Relaxed surfaces of AsThS (P4/nmm)

Miller indices refer to the conventional cell with roughly a = 4.0 Å, c = 8.5 Å. A slab's termination, or an adsorbate's site, needn't be the most stable one. Unless it was free, the lattice is the bulk crystal's, which may come from another functional.

A (001) slab (4 As, 4 S and 4 Th atoms), relaxed in r2SCAN:
12
Lattice="4.0268 0 0 0 4.0268 0 0 0 30.1176" pbc="T T F"
S 3.02 3.02 7.754
Th 1.007 1.007 8.611
As 3.02 1.007 10.884
As 1.007 3.02 10.884
Th 3.02 3.02 13.209
S 1.007 1.007 13.955
S 3.02 3.02 16.162
Th 1.007 1.007 16.909
As 3.02 1.007 19.234
As 1.007 3.02 19.234
Th 3.02 3.02 21.506
S 1.007 1.007 22.363

A (111) slab (10 As, 10 S and 10 Th atoms), relaxed in r2SCAN:
30
Lattice="5.6948 0 0 2.8474 8.8241 0 0 0 27.5937" pbc="T T F"
Th 5.695 1.865 8.042
As 4.076 8.042 8.016
As 7.313 8.042 8.016
S 2.848 2.582 8.066
S 5.695 4.602 8.837
Th 2.847 5.431 9.073
Th 2.848 0.723 10.405
S 5.695 1.484 10.772
As 4.276 6.961 11.236
As 7.113 6.961 11.237
S 2.847 3.571 11.43
Th 5.694 4.287 11.717
Th 2.848 8.742 13.251
S 2.847 0.617 13.418
As 4.278 6.068 13.797
As 7.112 6.068 13.797
S 5.695 2.694 14.176
Th 2.847 3.394 14.343
Th 5.695 7.848 15.877
S 2.847 8.564 16.164
As 4.276 5.174 16.357
As 7.113 5.174 16.357
S 2.847 1.827 16.821
Th 5.695 2.589 17.188
Th 2.848 6.704 18.52
S 5.695 7.534 18.757
S 5.695 0.729 19.527
Th 2.847 1.446 19.552
As 1.618 4.094 19.577
As 4.076 4.094 19.577

A (101) slab (8 As, 8 S and 8 Th atoms), relaxed in r2SCAN:
24
Lattice="4.0268 0 0 0 9.2721 0 0 0 29.2736" pbc="T T F"
S 3.02 1.59 7.948
As 3.02 6.965 8.23
Th 1.007 0.084 9.218
Th 3.02 4.128 9.275
As 1.007 6.403 9.76
S 1.007 2.608 10.671
S 3.02 8.988 11.363
As 3.02 5.352 11.934
Th 3.02 2.31 12.752
Th 1.007 7.389 12.839
As 1.007 4.416 13.809
S 1.007 0.773 14.228
S 3.02 7.279 15.045
As 3.02 3.635 15.465
Th 3.02 0.662 16.435
Th 1.007 5.742 16.521
As 1.007 2.699 17.34
S 1.007 8.335 17.911
S 3.02 5.443 18.603
As 3.02 1.648 19.513
Th 1.007 3.924 19.998
Th 3.02 7.967 20.056
As 1.007 1.086 21.044
S 1.007 6.461 21.325

A (212) slab (14 As, 14 S and 14 Th atoms), relaxed in r2SCAN:
42
Lattice="9.0042 0 0 1.8008 9.0956 0 0 0 27.2424" pbc="T T F"
S 9.514 7.652 7.984
As 8.727 2.244 8.061
As 2.139 2.465 8.531
Th 3.011 8.827 8.529
Th 9.62 4.981 9.162
S 5.801 8.546 9.438
S 3.149 6.176 9.624
As 5.144 3.039 9.732
Th 6.718 0.453 9.917
As 7.474 3.373 10.716
Th 5.749 5.914 10.723
S 0.408 0.25 11.118
S 8.515 6.896 11.187
Th 3.149 1.375 11.508
As 1.296 3.767 11.687
Th 2.217 6.668 12.337
As 4.017 4.163 12.506
S 5.843 0.898 12.708
S 4.928 7.71 12.829
As 6.742 4.425 13.153
Th 8.544 1.962 13.3
Th 7.664 7.308 13.942
As 9.466 4.845 14.089
S 2.275 1.561 14.413
S 10.365 8.372 14.534
As 3.186 5.107 14.736
Th 4.986 2.602 14.906
As 5.907 5.503 15.555
Th 4.055 7.895 15.734
S 7.693 2.375 16.055
S 6.795 9.02 16.125
Th 1.455 3.356 16.519
As 8.733 5.897 16.527
Th 9.49 8.817 17.325
As 2.06 6.231 17.51
S 4.054 3.095 17.618
S 1.402 0.725 17.804
Th 6.588 4.289 18.08
Th 4.192 0.444 18.714
As 5.064 6.805 18.712
As 7.481 7.026 19.181
S 6.694 1.618 19.258

A (313) slab (18 As, 18 S and 18 Th atoms), relaxed in r2SCAN:
54
Lattice="9.2721 0 0 -1.7488 12.6133 0 0 0 26.9599" pbc="T T F"
S -0.044 10.985 8.041
As 5.414 11.244 8.114
Th 0.051 0.498 8.871
As 6.456 0.872 8.884
S -0.205 7.093 9.053
As 5.226 7.282 9.326
Th 2.554 11.444 9.289
Th 7.595 9.401 9.766
S 2.622 0.982 10.056
S -0.208 3.13 10.1
As 5.353 3.576 10.233
Th 2.298 7.438 10.323
As 4.57 9.406 10.466
Th 7.582 5.507 10.878
S 0.867 9.8 11.14
S 7.224 11.904 11.331
Th 2.42 3.461 11.358
As 4.606 5.646 11.419
As 3.554 12.03 11.925
Th 7.266 1.699 11.985
S 0.887 5.853 12.233
S 7.306 8.061 12.367
Th 0.585 12.333 12.683
As 3.663 8.141 12.783
As 4.384 1.987 13.063
Th 5.644 10.388 13.244
S 0.748 2.046 13.414
S 7.303 4.213 13.546
Th 0.658 8.483 13.715
As 3.667 4.271 13.897
As 2.64 10.731 14.177
Th 5.717 6.539 14.277
S -1.003 10.811 14.593
S 7.164 0.406 14.727
Th 0.785 4.56 14.975
As 2.748 6.842 15.035
As 3.446 0.613 15.541
Th 5.631 2.797 15.602
S -0.922 6.968 15.629
S 5.435 9.072 15.82
Th 0.469 0.751 16.082
As 1.732 9.466 16.494
Th 4.005 11.434 16.636
As 2.699 2.682 16.727
S 8.259 3.128 16.86
S 5.43 5.276 16.904
Th -1.292 9.471 17.193
As 1.076 11.589 17.634
Th 3.748 7.428 17.671
S 6.508 11.779 17.907
As 1.595 5.386 18.076
Th 8.001 5.76 18.089
As 0.888 7.628 18.846
S 6.346 7.887 18.919

A (312) slab (18 As, 18 S and 18 Th atoms), relaxed in r2SCAN:
54
Lattice="10.1088 0 0 3.6925 10.9993 0 0 0 27.2258" pbc="T T F"
S 7.568 0.615 7.889
As 0.9 2.02 8.685
As 7.776 7.461 8.885
Th 9.005 10.237 8.898
Th 13.355 10.119 9.006
S 5.813 4.03 9.127
As 6.041 10.826 9.169
As 9.252 5.542 9.739
S 11.094 8.645 9.79
Th 8.104 2.615 9.897
Th 3.547 2.59 10.079
S 4.231 7.685 10.231
As 10.88 3.345 10.874
S 5.776 1.074 10.989
As 7.651 8.802 10.978
Th 6.473 5.974 11.118
Th 11.903 6.283 11.189
S 9.186 0.229 11.447
S 4.069 4.604 12.15
As 2.509 1.175 12.384
As 9.262 6.946 12.442
Th 5.007 9.507 12.354
Th 10.444 9.787 12.405
S 7.534 3.634 12.622
S 12.675 8.129 13.374
Th 9.886 2.037 13.568
As 10.928 4.878 13.645
As 7.686 10.403 13.581
Th 5.035 2.244 13.658
S 5.938 7.152 13.852
S 7.387 0.648 14.603
As 2.304 3.107 14.842
Th 8.169 5.494 14.821
As 9.351 8.334 14.783
Th 3.498 5.773 14.872
S 4.436 10.677 15.076
S 5.735 4.053 15.779
Th 6.711 8.997 16.037
Th 12.141 9.307 16.107
S 9.145 3.208 16.237
As 10.962 6.478 16.247
As 4.041 0.936 16.352
S 4.273 7.596 16.995
Th 1.266 1.691 17.146
Th 6.817 1.666 17.329
S 7.519 6.636 17.436
As 9.361 9.739 17.487
S 9.108 0.252 18.099
As 2.464 4.454 18.057
Th 5.258 5.162 18.22
Th 9.608 5.044 18.328
As 10.838 7.819 18.341
As 3.913 2.262 18.54
S 7.353 3.666 19.337

A (201) slab (12 As, 12 S and 12 Th atoms), relaxed in r2SCAN:
36
Lattice="4.0268 0 0 0 17.1826 0 0 0 27.8811" pbc="T T F"
S 3.02 2.382 7.978
Th 3.02 5.11 8.847
As 1.007 7.192 8.869
As 3.02 15.874 9.01
Th 1.007 1.134 9.51
S 3.02 10.557 9.778
S 1.007 3.879 10.5
Th 3.02 13.266 10.589
As 1.007 15.573 10.764
As 3.02 6.88 11.202
Th 1.007 9.258 11.236
S 3.02 1.293 11.7
S 1.007 12.1 12.274
Th 3.02 4.107 12.583
As 1.007 6.494 12.889
As 3.02 15.091 12.864
Th 1.007 0.07 13.464
S 3.02 9.539 13.541
S 1.007 2.925 14.34
Th 3.02 12.395 14.417
As 3.02 5.97 14.992
As 1.007 14.556 15.017
Th 1.007 8.357 15.299
S 3.02 0.364 15.607
S 1.007 11.171 16.181
Th 3.02 3.206 16.645
As 1.007 5.584 16.679
As 3.02 14.074 17.117
Th 1.007 16.38 17.292
S 3.02 8.585 17.381
S 1.007 1.907 18.103
Th 3.02 11.33 18.371
As 1.007 13.773 18.871
As 3.02 5.272 19.012
Th 1.007 7.354 19.034
S 1.007 10.082 19.903

A (203) slab (14 As, 14 S and 14 Th atoms), relaxed in r2SCAN:
42
Lattice="4.0268 0 0 0 20.6147 0 0 0 27.0403" pbc="T T F"
As 3.02 20.015 7.803
S 3.02 3.206 8.12
Th 3.02 17.13 8.46
Th 1.007 1.558 9.197
As 1.007 19.218 9.217
As 3.02 8.398 9.316
S 1.007 15.306 9.257
S 3.02 12.126 9.673
Th 3.02 5.434 9.858
Th 1.007 10.507 10.692
As 1.007 7.498 10.829
S 1.007 3.741 11.038
As 3.02 17.707 11.204
S 3.02 0.811 11.256
Th 3.02 14.496 11.264
Th 1.007 19.572 12.418
S 1.007 12.786 12.541
As 3.02 6.242 12.632
S 3.02 9.872 12.793
As 1.007 16.423 12.806
Th 3.02 3.142 13.102
Th 1.007 8.034 13.939
S 1.007 1.304 14.247
As 3.02 15.367 14.234
As 1.007 4.933 14.408
S 3.02 19.005 14.499
Th 3.02 12.218 14.622
S 1.007 10.364 15.784
As 1.007 14.083 15.836
Th 1.007 17.294 15.776
S 3.02 7.434 16.002
As 3.02 3.677 16.211
Th 3.02 0.669 16.348
Th 1.007 5.742 17.182
S 1.007 19.664 17.367
As 1.007 2.778 17.724
Th 3.02 9.618 17.844
As 3.02 12.572 17.823
S 3.02 16.484 17.783
Th 1.007 14.66 18.58
S 1.007 7.97 18.921
As 1.007 11.775 19.237
